Relaxed structures from a DFT study of Cl substituting for Co at the coincidence interface of CoAl(110) with Si-terminated 3C-SiC(111)

They can include metastable forms and reference structures, such as a clean host or a free molecule. Learned potentials proposed many of the starting structures, and made any amorphous part.

A periodic cell (Al56C44ClCo55Si44), relaxed in r2SCAN with the first 38 atoms held:
200
Lattice="0 7.9847 0 -11.2921 0 0 0.1708 -0.1294 24.3483" pbc="T T T"
Si 0.105 0.045 20.865
Si -2.944 0.818 20.909
Si -6.07 1.523 20.889
Si -9.134 2.209 20.886
Si -0.865 2.932 20.891
Si -3.974 3.649 20.881
Si -7.078 4.422 20.903
Si -10.122 5.13 20.873
Si -1.914 5.816 20.918
Si -8.123 7.303 20.899
Si -5.025 6.6 21.01
C -8.781 3.946 21.422
C -7.77 1.037 21.523
C -10.834 1.752 21.477
C -2.584 2.525 21.512
C -5.688 3.203 21.549
C -0.515 4.695 21.541
C -9.86 6.859 21.543
C -1.639 7.537 21.529
C -4.68 0.401 21.557
C -6.773 6.158 21.57
C -3.655 5.357 21.682
Al -9.372 -0.124 23.339
Co -5.13 1.89 23.32
Co -10.761 5.861 23.276
Co -2.365 6.054 23.301
Al -6.524 7.85 23.35
Al -3.747 -0.022 23.426
Al -0.927 0.012 23.413
Co -7.895 1.794 23.425
Al -9.284 3.845 23.379
Al -6.412 3.842 23.447
Al -0.85 3.897 23.417
Al -3.637 3.96 23.441
Co -7.697 5.817 23.408
Co -10.766 1.88 23.47
Co -2.351 2.011 23.466
Co -5.023 5.9 23.478
Al -9.496 6.008 0.945
Co -10.919 0.019 1.021
Co -8.104 0.007 1.028
Co -5.294 0.054 1.034
Co -2.463 0.074 1.04
Al -9.504 2.014 1.01
Al -6.679 2.013 1.015
Al -3.88 2.051 1.031
Al -1.049 2.055 1.03
Co -10.914 4.043 1.017
Co -8.081 3.994 1.017
Al -6.664 6.014 1.041
Al -3.851 6.056 1.041
Al -1.044 6.054 0.964
Co -5.247 4.011 1.056
Co -2.443 4.081 1.058
Al -9.513 0.034 2.994
Al -6.699 0.039 3.011
Al -1.039 0.046 3.001
Al -3.873 0.052 3.017
Co -10.922 2.042 3.007
Co -8.105 2.033 3.012
Co -5.283 2.037 3.022
Co -2.454 2.047 3.02
Al -9.509 4.034 2.992
Al -6.691 4.027 3.01
Al -3.862 4.043 3.022
Al -1.036 4.049 3.004
Co -10.917 6.031 2.983
Co -8.104 6.019 3.002
Co -5.28 6.033 3.021
Co -2.45 6.049 3.008
Co -8.111 0.046 4.994
Co -5.291 0.047 5.002
Co -2.462 0.05 4.995
Co -10.926 0.052 4.983
Al -9.516 2.044 4.994
Al -6.702 2.042 5.005
Al -3.878 2.043 5
Al -1.047 2.045 4.994
Co -10.924 4.04 4.981
Co -8.108 4.041 4.992
Co -5.289 4.04 4.997
Co -2.461 4.042 4.991
Al -9.517 6.038 4.982
Al -6.701 6.036 4.997
Al -3.875 6.039 4.995
Al -1.043 6.041 4.982
Co -10.926 6.049 6.949
Al -3.882 0.05 6.982
Al -9.526 0.056 6.983
Al -6.709 0.054 6.987
Al -1.053 0.051 6.97
Co -5.297 2.046 6.99
Co -2.474 2.042 6.978
Co -10.927 2.05 6.977
Co -8.123 2.055 6.994
Al -6.705 4.043 6.983
Al -3.885 4.037 6.976
Al -1.052 4.048 6.957
Al -9.518 4.053 6.967
Co -8.111 6.047 6.985
Co -5.296 6.036 6.982
Co -2.476 6.038 6.964
Co -5.301 0.041 8.941
Al -1.059 2.041 8.94
Co -2.473 4.012 8.929
Co -10.926 4.091 8.894
Co -8.12 4.067 8.948
Al -1.044 6.067 8.917
Co -10.945 0.043 8.95
Co -2.477 0.047 8.964
Co -8.122 0.079 8.957
Al -6.716 2.049 9.008
Al -3.898 2.028 9.006
Co -5.299 4.035 8.956
Al -6.718 6.05 9.014
Al -3.886 6.03 8.979
Al -9.516 6.071 9.014
Al -9.583 2.069 9.05
Al -1.044 4.273 10.766
Al -6.711 4.036 10.928
Al -9.475 4.06 10.91
Al -3.893 4.066 10.918
Co -2.435 5.999 10.94
Al -1.094 7.888 10.899
Al -9.511 0.126 10.953
Al -6.703 0.05 10.961
Co -5.348 1.992 11.014
Co -8.18 2.075 10.987
Co -5.28 6.021 10.979
Al -3.952 7.917 10.985
Co -2.737 1.88 11.142
Co -10.834 6.063 11.098
Co -8.086 6.115 11.081
Cl -0.666 2.31 11.691
Si -8.98 2.066 13.217
Si -1.969 5.729 13.209
Si -5.967 1.377 13.261
Si -10.132 5.036 13.304
Si -4.991 6.384 13.258
Si -8.026 7.07 13.319
Si -2.903 0.658 13.354
Si -3.938 3.477 13.405
Si -7.043 4.309 13.399
Si -11.09 7.817 13.406
Si -0.818 2.771 13.783
C -4.621 0.15 13.944
C -7.673 0.846 13.941
C -10.712 1.576 14.041
C -5.673 3.076 14.003
C -8.764 3.804 13.961
C -0.552 4.544 13.978
C -3.62 5.226 13.985
C -1.555 7.422 13.971
C -2.567 2.332 14.098
C -6.665 5.982 14.063
C -9.739 6.689 14.051
Si -7.693 0.891 15.848
Si -4.636 0.173 15.854
Si -10.742 1.604 15.921
Si -5.673 3.095 15.889
Si -8.752 3.815 15.854
Si -0.542 4.559 15.893
Si -3.617 5.262 15.872
Si -6.677 5.993 15.912
Si -9.751 6.703 15.912
Si -1.565 7.444 15.872
Si -2.597 2.355 15.963
C -9.402 0.433 16.523
C -1.206 1.174 16.515
C -4.317 1.896 16.516
C -7.39 2.625 16.479
C -10.464 3.359 16.491
C -2.254 4.09 16.521
C -5.321 4.809 16.532
C -8.398 5.52 16.521
C -0.202 6.268 16.504
C -3.279 6.984 16.506
C -6.34 7.71 16.526
Si -9.434 0.473 18.393
Si -1.227 1.207 18.395
Si -4.32 1.921 18.399
Si -7.395 2.652 18.372
Si -10.463 3.384 18.379
Si -2.254 4.108 18.396
Si -5.33 4.839 18.41
Si -8.413 5.549 18.393
Si -0.216 6.279 18.388
Si -3.289 7.009 18.409
Si -6.357 7.735 18.414
C 0.121 0.015 18.994
C -2.948 0.75 19.015
C -6.036 1.475 19.011
C -9.105 2.195 18.988
C -0.887 2.939 19
C -3.972 3.653 19.015
C -7.039 4.371 19.017
C -10.138 5.112 18.993
C -1.936 5.818 19.031
C -8.087 7.273 19.023
C -4.997 6.553 19.085

A periodic cell (Al56C44ClCo55Si44), relaxed in r2SCAN with the first 38 atoms held:
200
Lattice="0 7.9847 0 -11.2921 0 0 0.1708 -0.1294 24.3483" pbc="T T T"
Si 0.105 0.045 20.865
Si -2.944 0.818 20.909
Si -6.07 1.523 20.889
Si -9.134 2.209 20.886
Si -0.865 2.932 20.891
Si -3.974 3.649 20.881
Si -7.078 4.422 20.903
Si -10.122 5.13 20.873
Si -1.914 5.816 20.918
Si -8.123 7.303 20.899
Si -5.025 6.6 21.01
C -8.781 3.946 21.422
C -7.77 1.037 21.523
C -10.834 1.752 21.477
C -2.584 2.525 21.512
C -5.688 3.203 21.549
C -0.515 4.695 21.541
C -9.86 6.859 21.543
C -1.639 7.537 21.529
C -4.68 0.401 21.557
C -6.773 6.158 21.57
C -3.655 5.357 21.682
Al -9.372 -0.124 23.339
Co -5.13 1.89 23.32
Co -10.761 5.861 23.276
Co -2.365 6.054 23.301
Al -6.524 7.85 23.35
Al -3.747 -0.022 23.426
Al -0.927 0.012 23.413
Co -7.895 1.794 23.425
Al -9.284 3.845 23.379
Al -6.412 3.842 23.447
Al -0.85 3.897 23.417
Al -3.637 3.96 23.441
Co -7.697 5.817 23.408
Co -10.766 1.88 23.47
Co -2.351 2.011 23.466
Co -5.023 5.9 23.478
Al -9.482 5.961 0.949
Co -5.279 0.001 1.037
Co -2.448 0.022 1.04
Al -9.489 1.963 1.009
Al -6.666 1.962 1.015
Al -3.865 1.998 1.038
Al -1.034 2.004 1.034
Co -8.068 3.945 1.02
Co -10.899 3.993 1.02
Al -6.647 5.959 1.044
Al -3.835 6.001 1.042
Al -1.031 6.004 0.967
Co -8.087 7.939 1.029
Co -10.904 7.953 1.02
Co -5.232 3.955 1.057
Co -2.427 4.025 1.063
Co -10.892 1.944 3.011
Co -8.078 1.936 3.016
Co -5.255 1.939 3.026
Co -2.422 1.946 3.026
Al -9.481 3.937 2.999
Al -6.663 3.929 3.016
Al -3.832 3.942 3.028
Al -1.006 3.95 3.009
Co -10.887 5.936 2.987
Co -8.075 5.922 3.007
Co -5.25 5.932 3.025
Co -2.42 5.95 3.009
Al -9.484 7.922 2.996
Al -6.671 7.926 3.014
Al -3.844 7.938 3.019
Al -1.009 7.933 3.002
Al -9.481 1.903 5.008
Al -6.663 1.903 5.007
Al -3.829 1.902 5.007
Al -0.998 1.902 5.005
Co -10.882 3.897 4.993
Co -8.069 3.899 5.004
Co -5.248 3.897 5.007
Co -2.412 3.895 4.995
Al -9.475 5.896 4.99
Al -6.661 5.892 5.002
Al -3.828 5.893 4.997
Al -0.996 5.897 4.983
Co -10.88 7.896 4.987
Co -8.069 7.892 4.998
Co -5.249 7.889 5.003
Co -2.414 7.893 4.992
Co -2.401 5.841 6.949
Co -10.878 1.861 7.019
Co -8.07 1.872 6.999
Co -5.245 1.867 6.981
Co -2.401 1.857 6.988
Al -9.471 3.867 6.99
Al -6.653 3.863 7.003
Al -3.818 3.852 6.986
Al -0.995 3.858 6.98
Co -5.245 5.848 6.985
Co -10.868 5.864 6.958
Co -8.061 5.864 6.995
Al -3.817 7.844 6.972
Al -0.984 7.849 6.966
Al -9.469 7.859 6.99
Al -6.657 7.856 6.987
Co -10.874 3.826 8.931
Al -3.803 5.775 8.939
Co -5.225 7.817 8.926
Co -2.362 7.772 8.897
Al -6.669 1.832 8.992
Al -3.81 1.819 8.951
Co -8.072 3.844 8.977
Co -5.226 3.809 8.997
Co -2.383 3.812 8.965
Al -9.447 5.827 9.024
Al -6.656 5.829 9.021
Al -0.953 5.799 8.962
Co -10.869 7.814 8.964
Co -8.067 7.838 8.972
Al -9.5 1.838 9.07
Al -1.004 1.815 9.055
Al -3.811 7.5 10.792
Al -6.66 3.79 10.947
Co -2.271 5.75 10.944
Al -0.921 7.706 10.934
Al -6.63 7.797 10.947
Co -8.099 1.829 11.018
Co -5.369 1.765 11
Al -9.473 3.776 10.977
Al -0.925 3.767 10.96
Al -3.83 3.931 10.97
Co -10.772 5.742 11.004
Co -5.274 5.823 11.022
Al -9.446 7.791 10.981
Co -8.006 5.854 11.132
Cl -3.239 1.423 11.65
Co -10.834 1.679 11.779
Si -10.197 5.119 13.245
Si -1.972 5.791 13.224
Si -6.024 1.481 13.251
Si -9.006 2.156 13.25
Si -5.01 6.462 13.302
Si -8.063 7.148 13.341
Si -11.148 -0.031 13.368
Si -0.887 2.891 13.406
Si -3.996 3.669 13.436
Si -7.091 4.436 13.361
Si -2.964 0.736 13.717
C -7.71 0.929 13.941
C -10.777 1.71 13.932
C -8.802 3.898 13.935
C -4.689 0.234 14.002
C -5.727 3.187 13.994
C -0.588 4.63 13.975
C -9.801 6.785 14.003
C -1.59 7.506 13.986
C -2.601 2.469 14.1
C -3.635 5.365 14.052
C -6.697 6.079 14.078
Si -10.805 1.707 15.849
Si -8.785 3.886 15.834
Si -4.691 0.247 15.908
Si -7.735 0.968 15.851
Si -5.707 3.175 15.879
Si -0.569 4.614 15.856
Si -3.638 5.352 15.906
Si -6.71 6.062 15.923
Si -9.796 6.78 15.878
Si -1.582 7.502 15.908
Si -2.605 2.466 15.953
C -9.459 0.518 16.478
C -1.232 1.25 16.496
C -4.338 1.978 16.511
C -7.421 2.697 16.475
C -10.493 3.424 16.467
C -2.271 4.175 16.537
C -5.349 4.881 16.54
C -8.437 5.591 16.503
C -0.226 6.322 16.5
C -3.306 7.066 16.541
C -6.387 7.777 16.545
Si -9.466 0.521 18.369
Si -1.24 1.251 18.387
Si -4.335 1.97 18.396
Si -7.415 2.695 18.369
Si -10.48 3.42 18.363
Si -2.264 4.152 18.401
Si -5.348 4.88 18.415
Si -8.437 5.591 18.383
Si -0.229 6.315 18.384
Si -3.304 7.055 18.429
Si -6.384 7.777 18.426
C 0.103 0.05 18.987
C -2.959 0.793 19.017
C -6.05 1.514 19.011
C -9.123 2.23 18.982
C -0.898 2.975 19
C -3.984 3.693 19.018
C -7.058 4.41 19.014
C -10.154 5.142 18.988
C -1.947 5.856 19.038
C -8.115 7.313 19.015
C -5.014 6.591 19.09

A periodic cell (Al56C44ClCo55Si44, net moment 6.2 μB), relaxed in r2SCAN with the first 38 atoms held:
200
Lattice="0 7.9847 0 -11.2921 0 0 0.1708 -0.1294 24.3483" pbc="T T T"
Si 0.105 0.045 20.865
Si -2.944 0.818 20.909
Si -6.07 1.523 20.889
Si -9.134 2.209 20.886
Si -0.865 2.932 20.891
Si -3.974 3.649 20.881
Si -7.078 4.422 20.903
Si -10.122 5.13 20.873
Si -1.914 5.816 20.918
Si -8.123 7.303 20.899
Si -5.025 6.6 21.01
C -8.781 3.946 21.422
C -7.77 1.037 21.523
C -10.834 1.752 21.477
C -2.584 2.525 21.512
C -5.688 3.203 21.549
C -0.515 4.695 21.541
C -9.86 6.859 21.543
C -1.639 7.537 21.529
C -4.68 0.401 21.557
C -6.773 6.158 21.57
C -3.655 5.357 21.682
Al -9.372 -0.124 23.339
Co -5.13 1.89 23.32
Co -10.761 5.861 23.276
Co -2.365 6.054 23.301
Al -6.524 7.85 23.35
Al -3.747 -0.022 23.426
Al -0.927 0.012 23.413
Co -7.895 1.794 23.425
Al -9.284 3.845 23.379
Al -6.412 3.842 23.447
Al -0.85 3.897 23.417
Al -3.637 3.96 23.441
Co -7.697 5.817 23.408
Co -10.766 1.88 23.47
Co -2.351 2.011 23.466
Co -5.023 5.9 23.478
Co -10.91 0.008 1.025
Co -5.288 0.02 1.04
Co -2.451 0.06 1.04
Al -9.489 1.99 1.024
Al -6.664 1.993 1.03
Co -10.904 4.011 1.022
Co -8.068 3.979 1.018
Al -9.494 5.991 0.959
Al -1.031 6.029 0.974
Co -8.089 7.964 1.024
Al -3.877 2.028 1.052
Al -1.036 2.033 1.051
Co -5.224 4.009 1.062
Co -2.433 4.04 1.059
Al -6.651 5.986 1.077
Al -3.827 6.035 1.064
Al -9.492 -0.005 3
Al -6.678 0 3.02
Al -3.85 0.013 3.026
Al -1.015 0.009 3.01
Co -10.898 2.001 3.023
Co -8.083 1.996 3.019
Co -5.261 2 3.032
Co -2.431 2.005 3.037
Al -9.49 3.994 3.005
Al -6.666 3.99 3.024
Al -3.836 4.002 3.036
Al -1.014 4.006 3.017
Co -10.899 5.992 2.992
Co -8.086 5.979 3.015
Co -5.251 5.994 3.044
Co -2.422 6.009 3.019
Co -10.899 -0.005 4.996
Co -8.085 -0.007 4.996
Co -5.251 -0.003 5.006
Co -2.42 -0.005 5.003
Al -9.497 1.99 5.006
Al -6.665 1.99 5.012
Al -3.834 1.989 5.022
Al -1.015 1.988 5.021
Co -10.898 3.981 5.002
Co -8.084 3.985 5.003
Co -5.25 3.978 5.011
Co -2.419 3.982 5.009
Al -9.492 5.978 4.993
Al -6.67 5.977 5.002
Al -3.832 5.981 5.004
Al -1.009 5.981 4.996
Al -9.495 -0.016 6.985
Al -6.66 -0.017 6.972
Al -3.821 -0.019 6.981
Al -1.008 -0.02 6.992
Co -10.906 1.975 7.024
Co -8.089 1.984 6.975
Co -5.235 1.98 7.007
Co -2.42 1.972 7.031
Al -9.489 3.972 6.994
Al -6.665 3.973 6.986
Al -3.828 3.966 7.001
Al -1.014 3.965 7
Co -10.892 5.965 6.979
Co -8.082 5.972 6.994
Co -5.241 5.962 6.962
Co -2.416 5.962 6.978
Co -8.074 -0.004 8.937
Al -6.664 1.974 8.935
Co -5.22 7.934 8.906
Co -10.896 -0.036 8.991
Co -2.403 -0.034 8.96
Al -9.52 1.967 9.011
Co -2.416 3.928 8.99
Co -10.896 3.956 8.976
Co -8.078 3.956 8.99
Co -5.245 3.992 8.962
Al -0.987 5.945 8.988
Al -9.47 5.96 9.015
Al -6.661 5.954 8.953
Al -3.807 5.95 8.98
Al -3.857 1.958 9.104
Al -1.014 1.954 9.099
Al -6.666 7.775 10.797
Al -9.454 -0.046 10.942
Al -6.669 4.1 10.903
Co -2.325 5.916 10.933
Al -3.75 7.872 10.946
Co -8.255 1.969 10.998
Al -9.497 3.944 10.96
Al -3.815 4.007 10.976
Al -1.009 3.98 10.976
Co -5.185 6.002 10.977
Al -1.032 7.876 10.989
Co -10.817 5.93 11.061
Co -8.085 6.002 11.122
Co -2.387 1.91 11.232
Co -10.922 1.882 11.448
Cl -6.111 1.772 11.661
Si -9.031 2.115 13.237
Si -1.97 5.764 13.208
Si -2.905 0.708 13.34
Si -10.18 5.063 13.291
Si -4.998 6.414 13.265
Si -8.047 7.103 13.337
Si -0.925 2.808 13.363
Si -3.936 3.547 13.423
Si -7.064 4.34 13.397
Si -11.141 7.886 13.377
Si -6.004 1.378 13.757
C -10.784 1.651 13.914
C -0.59 4.558 13.942
C -4.631 0.172 13.999
C -7.736 0.876 14.023
C -8.789 3.839 13.962
C -3.632 5.286 14.016
C -9.781 6.738 14.017
C -1.583 7.459 13.977
C -2.598 2.377 14.085
C -5.676 3.132 14.091
C -6.68 6.012 14.064
Si -10.81 1.674 15.848
Si -0.572 4.567 15.84
Si -4.632 0.193 15.918
Si -7.754 0.924 15.918
Si -2.597 2.391 15.931
Si -8.778 3.849 15.853
Si -3.623 5.299 15.886
Si -6.698 6.025 15.917
Si -9.794 6.741 15.891
Si -1.577 7.471 15.867
Si -5.676 3.153 15.956
C -9.47 0.48 16.502
C -1.225 1.205 16.496
C -4.319 1.93 16.533
C -7.41 2.665 16.504
C -10.49 3.391 16.47
C -2.268 4.116 16.518
C -8.426 5.56 16.507
C -0.227 6.279 16.489
C -3.283 7.012 16.535
C -6.364 7.741 16.544
C -5.332 4.862 16.56
Si -9.469 0.499 18.384
Si -1.233 1.226 18.381
Si -4.321 1.944 18.409
Si -7.41 2.679 18.39
Si -10.481 3.401 18.364
Si -2.26 4.123 18.39
Si -5.337 4.868 18.429
Si -8.432 5.574 18.385
Si -0.228 6.291 18.376
Si -3.292 7.028 18.427
Si -6.372 7.754 18.429
C 0.105 0.027 18.99
C -2.95 0.773 19.021
C -6.043 1.495 19.015
C -9.121 2.214 18.989
C -0.896 2.95 18.997
C -3.978 3.672 19.019
C -7.053 4.401 19.021
C -10.151 5.124 18.988
C -1.944 5.832 19.035
C -8.106 7.296 19.016
C -5.004 6.576 19.097

A slab (Al56C44ClCo55Si44, net moment 2.1 μB), relaxed in r2SCAN with the first 38 atoms held:
200
Lattice="0 7.9847 0 -11.2921 0 0 0 0 35.11" pbc="T T F"
Si -11.187 0.045 14.008
Si -6.07 1.523 14.032
Si -9.134 2.209 14.029
Si -0.865 2.932 14.034
Si -3.974 3.649 14.024
Si -7.078 4.422 14.046
Si -10.122 5.13 14.016
Si -8.123 7.303 14.042
Si -2.944 0.818 14.053
Si -1.914 5.816 14.061
Si -5.025 6.6 14.153
C -10.834 1.752 14.62
C -8.781 3.946 14.565
C -4.68 0.401 14.7
C -7.77 1.037 14.666
C -2.584 2.525 14.655
C -5.688 3.203 14.692
C -0.515 4.695 14.684
C -6.773 6.158 14.713
C -9.86 6.859 14.686
C -1.639 7.537 14.672
C -3.655 5.357 14.825
Co -10.761 5.861 16.419
Co -2.365 6.054 16.444
Co -5.13 1.89 16.463
Al -9.284 3.845 16.522
Al -6.524 7.85 16.493
Al -9.372 7.861 16.482
Al -0.927 0.012 16.556
Co -7.895 1.794 16.568
Co -10.766 1.88 16.614
Co -2.351 2.011 16.609
Al -6.412 3.842 16.59
Al -0.85 3.897 16.56
Al -3.637 3.96 16.584
Co -7.697 5.817 16.551
Co -5.023 5.9 16.621
Al -3.747 7.962 16.569
Cl -5.986 1.297 4.45
Si -2.933 0.62 6.516
Si -6 1.349 6.524
Si -9.077 2.069 6.506
Si -0.868 2.794 6.499
Si -3.944 3.534 6.514
Si -7.024 4.257 6.501
Si -10.112 4.975 6.496
Si -1.897 5.708 6.504
Si -4.975 6.435 6.513
Si -8.062 7.151 6.516
Si -11.144 7.879 6.505
C -4.656 0.178 7.133
C -7.706 0.893 7.12
C -10.798 1.618 7.109
C -2.589 2.347 7.11
C -5.666 3.065 7.113
C -8.744 3.798 7.101
C -0.54 4.52 7.105
C -3.615 5.257 7.121
C -6.693 5.979 7.116
C -9.783 6.699 7.112
C -1.57 7.431 7.123
Si -4.649 0.193 9.031
Si -7.725 0.916 9.021
Si -10.807 1.646 9.005
Si -2.596 2.374 9.009
Si -5.671 3.101 9.015
Si -8.751 3.822 9.001
Si -0.544 4.545 9.002
Si -3.62 5.28 9.019
Si -6.699 6.002 9.015
Si -9.787 6.722 9.009
Si -1.575 7.454 9.019
C -9.446 0.458 9.624
C -1.235 1.193 9.629
C -4.311 1.919 9.641
C -7.388 2.644 9.63
C -10.469 3.368 9.619
C -2.261 4.094 9.629
C -5.336 4.823 9.642
C -8.417 5.542 9.629
C -0.217 6.265 9.629
C -3.292 6.998 9.657
C -6.364 7.716 9.658
Si -9.456 0.485 11.514
Si -1.238 1.219 11.519
Si -4.316 1.936 11.53
Si -7.396 2.664 11.521
Si -10.469 3.388 11.511
Si -2.258 4.11 11.519
Si -5.338 4.849 11.541
Si -8.424 5.564 11.52
Si -0.221 6.284 11.518
Si -3.295 7.018 11.559
Si -6.37 7.739 11.555
C -11.182 0.022 12.124
C -6.035 1.481 12.146
C -9.109 2.201 12.124
C -0.893 2.944 12.133
C -3.977 3.664 12.147
C -10.143 5.116 12.127
C -2.951 0.763 12.156
C -7.049 4.389 12.152
C -1.942 5.822 12.166
C -5.005 6.56 12.221
C -8.101 7.285 12.153
Al -9.324 1.876 18.53
Al -6.497 1.878 18.536
Co -10.737 3.902 18.526
Co -7.9 3.865 18.52
Al -9.325 5.871 18.473
Al -0.866 5.914 18.485
Co -7.92 7.844 18.525
Co -10.741 7.87 18.53
Co -5.119 7.891 18.542
Co -2.288 7.928 18.541
Al -3.709 1.912 18.557
Al -0.867 1.917 18.557
Co -5.059 3.891 18.566
Co -2.268 3.93 18.558
Al -6.483 5.871 18.589
Al -3.666 5.921 18.578
Co -10.734 1.899 20.542
Co -7.922 1.893 20.54
Al -9.326 3.891 20.528
Al -6.502 3.887 20.547
Al -0.852 3.903 20.538
Co -10.736 5.889 20.516
Co -7.921 5.875 20.539
Co -2.262 5.905 20.541
Al -9.327 7.877 20.525
Al -6.513 7.88 20.543
Al -0.855 7.89 20.534
Co -5.098 1.897 20.553
Co -2.266 1.903 20.557
Al -3.674 3.9 20.56
Co -5.089 5.892 20.567
Al -3.687 7.894 20.55
Al -9.326 1.897 22.545
Al -0.856 1.898 22.549
Co -10.736 3.896 22.533
Co -7.917 3.892 22.538
Co -5.094 3.89 22.548
Co -2.266 3.897 22.541
Al -9.33 5.887 22.542
Al -6.508 5.887 22.549
Al -0.852 5.892 22.544
Co -10.737 7.884 22.53
Co -7.918 7.883 22.533
Co -5.094 7.889 22.545
Co -2.267 7.884 22.541
Al -6.505 1.896 22.559
Al -3.683 1.897 22.562
Al -3.676 5.892 22.552
Co -10.737 1.897 24.535
Co -7.911 1.895 24.544
Co -2.273 1.897 24.546
Al -9.326 3.895 24.544
Al -6.509 3.893 24.545
Al -3.677 3.893 24.547
Al -0.856 3.895 24.545
Co -10.737 5.89 24.544
Co -7.921 5.891 24.539
Co -5.093 5.889 24.532
Co -2.263 5.888 24.542
Al -9.328 7.884 24.543
Al -6.508 7.885 24.545
Al -3.677 7.885 24.545
Al -0.857 7.884 24.544
Co -5.093 1.897 24.581
Co -10.738 3.894 26.52
Co -7.911 3.883 26.52
Co -5.092 3.921 26.511
Co -2.274 3.882 26.522
Co -10.738 7.884 26.52
Co -7.911 7.896 26.521
Co -5.093 7.857 26.511
Co -2.274 7.895 26.521
Al -9.334 1.897 26.56
Al -6.479 1.897 26.63
Al -3.706 1.897 26.63
Al -0.85 1.897 26.56
Al -9.322 5.889 26.586
Al -6.521 5.889 26.577
Al -3.664 5.889 26.577
Al -0.862 5.889 26.587
Co -7.975 1.898 28.533
Co -2.209 1.896 28.533
Co -10.738 1.897 28.552
Al -9.33 3.903 28.602
Al -6.5 3.867 28.572
Al -3.684 3.867 28.573
Al -0.855 3.903 28.602
Co -10.738 5.889 28.572
Co -7.903 5.888 28.577
Co -5.092 5.889 28.569
Co -2.281 5.889 28.577
Al -9.329 7.875 28.603
Al -6.501 7.911 28.573
Al -3.684 7.91 28.572
Al -0.855 7.875 28.602
